Relaxed surfaces of Ca3SbN (Pm-3m)

Miller indices refer to the conventional cell with roughly a = 4.8 Å. A slab's termination, or an adsorbate's site, needn't be the most stable one. Unless it was free, the lattice is the bulk crystal's, which may come from another functional.

A (110) slab (15 Ca, 5 N and 5 Sb atoms), relaxed in r2SCAN+rVV10:
25
Lattice="4.829 0 0 0 6.8292 0 0 0 32.0931" pbc="T T F"
Ca 2.415 1.958 7.92
N 2.415 0.176 9.218
Ca 0 6.678 9.205
Sb 0 3.317 9.286
Ca 2.415 5.003 10.745
Ca 2.415 1.6 11.082
Ca 0 3.431 12.638
N 2.415 3.424 12.632
Sb 0 6.786 12.632
Ca 2.415 5.153 14.299
Ca 2.415 1.742 14.377
N 2.415 0.016 16.047
Sb 0 3.414 16.047
Ca 0 6.812 16.047
Ca 2.415 1.742 17.716
Ca 2.415 5.153 17.794
Ca 0 3.431 19.456
N 2.415 3.424 19.461
Sb 0 6.786 19.461
Ca 2.415 1.6 21.011
Ca 2.415 5.003 21.348
Sb 0 3.317 22.807
N 2.415 0.176 22.875
Ca 0 6.678 22.888
Ca 2.415 1.958 24.173

A (110) slab (15 Ca, 5 N and 5 Sb atoms), relaxed in r2SCAN+rVV10 with the first 10 atoms held:
25
Lattice="4.829 0 0 0 6.8292 0 0 0 30.3858" pbc="T T F"
Sb 0 0 12.632
Ca 0 3.415 12.632
N 2.415 3.415 12.632
Ca 2.415 1.707 14.339
Ca 2.415 5.122 14.339
Ca 0 0 16.047
N 2.415 0 16.047
Sb 0 3.415 16.047
Ca 2.415 1.707 17.754
Ca 2.415 5.122 17.754
Ca 2.415 1.622 7.545
Ca 2.415 5.207 7.545
N 2.415 0 9.136
Sb 0 3.415 9.15
Ca 0 0 9.309
Ca 2.415 1.721 10.972
Ca 2.415 5.108 10.972
Sb 0 0 19.356
N 2.415 3.415 19.395
Ca 0 3.415 19.481
Ca 2.415 1.716 21.236
Ca 2.415 5.113 21.236
N 2.415 0 22.691
Sb 0 3.415 22.733
Ca 0 0 23.21

A (100) slab (9 Ca, 3 N and 3 Sb atoms), relaxed in r2SCAN+rVV10 with the first 5 atoms held:
15
Lattice="4.829 0 0 0 4.829 0 0 0 27.0925" pbc="T T F"
Sb 0 0 12.339
Ca 2.415 2.415 12.339
Ca 2.415 0 14.754
Ca 0 2.415 14.754
N 2.415 2.415 14.754
Ca 2.415 2.415 7.497
Sb 0 0 7.677
Ca 2.415 0 9.88
Ca 0 2.415 9.88
N 2.415 2.415 9.922
Ca 2.415 2.415 17.156
Sb 0 0 17.277
N 2.415 2.415 19.529
Ca 2.415 0 19.58
Ca 0 2.415 19.58

A (211) slab (18 Ca, 6 N and 6 Sb atoms), relaxed in r2SCAN+rVV10:
30
Lattice="6.8292 0 0 0 8.3641 0 0 0 26.8486" pbc="T T F"
Ca 0.117 0.006 7.192
Sb 0.114 2.816 8.495
Ca 3.529 2.545 8.693
N 0.114 6.955 8.693
Ca 1.759 5.603 9.413
Ca 5.295 5.604 9.41
N 3.528 4.135 10.305
Ca 0.112 0.046 10.476
Sb 3.528 8.33 10.526
Ca 1.796 2.81 11.496
Ca 5.261 2.811 11.496
Ca 3.529 5.615 12.371
N 0.114 1.438 12.483
Sb 0.114 5.553 12.452
Ca 1.82 -0.001 13.424
Ca 5.235 0.001 13.425
Sb 3.528 2.811 14.396
N 3.528 6.926 14.366
Ca 0.114 2.749 14.478
Ca 1.847 5.553 15.353
Ca 5.21 5.554 15.353
Sb 0.113 0.034 16.322
Ca 3.527 8.318 16.373
N 0.114 4.229 16.543
Ca 1.88 2.76 17.439
Ca 5.173 2.761 17.435
N 3.528 1.409 18.156
Ca 0.114 5.819 18.156
Sb 3.528 5.549 18.353
Ca 3.532 8.359 19.657

A (210) slab (36 Ca, 12 N and 12 Sb atoms), relaxed in r2SCAN+rVV10:
60
Lattice="9.658 0 0 0 10.798 0 0 0 27.9776" pbc="T T F"
Sb 9.627 6.372 7.699
Ca 2.379 1.025 7.784
Ca 9.33 9.576 8.118
N 2.51 9.873 8.633
Ca 4.999 9.913 8.607
Ca 7.511 4.176 8.683
Ca 2.177 4.399 8.7
N 7.21 9.589 8.804
Sb 4.765 2.312 9.531
Ca 2.219 7.702 9.524
Sb 0.096 2.142 9.723
Ca 7.38 7.555 9.7
Ca 7.386 0.109 10.606
N 7.216 5.317 10.7
N 2.45 5.444 10.683
Ca 0.008 5.454 10.823
Ca 2.326 10.736 10.812
Ca 4.83 5.356 10.855
Ca 2.425 3.22 11.834
Sb 4.822 8.61 11.764
Ca 7.256 3.228 11.883
Sb 0.013 8.636 11.91
Ca 4.845 1.041 12.859
Ca 0.005 1.074 12.95
N 2.426 1.093 12.94
N 7.254 1.096 12.908
Ca 7.256 6.485 12.918
Ca 2.417 6.564 12.874
Ca 7.248 9.706 13.903
Sb 0.008 4.326 13.996
Sb 4.837 4.312 13.981
Ca 2.419 9.73 14.075
N 7.255 7.545 15.038
Ca 4.834 7.564 15.028
Ca 7.246 2.075 15.104
Ca 2.427 2.153 15.059
N 2.425 7.542 15.07
Ca 0.016 7.597 15.119
Sb 4.842 0.002 16.067
Ca 2.427 5.411 16.094
Ca 7.254 5.418 16.143
Sb 9.651 0.028 16.214
Ca 0.001 3.283 17.123
Ca 4.837 3.185 17.155
Ca 7.155 8.701 17.166
N 7.279 3.194 17.294
N 2.387 3.321 17.278
Ca 2.557 8.53 17.372
Ca 2.551 1.083 18.277
Sb 4.925 6.496 18.255
Sb 9.594 6.326 18.447
Ca 7.048 0.936 18.453
N 2.381 9.847 19.173
Ca 7.006 4.239 19.278
Ca 2.682 4.462 19.294
N 7.339 9.563 19.344
Ca 0.17 9.524 19.37
Ca 4.501 9.861 19.86
Ca 7.208 7.613 20.194
Sb 4.798 2.266 20.278
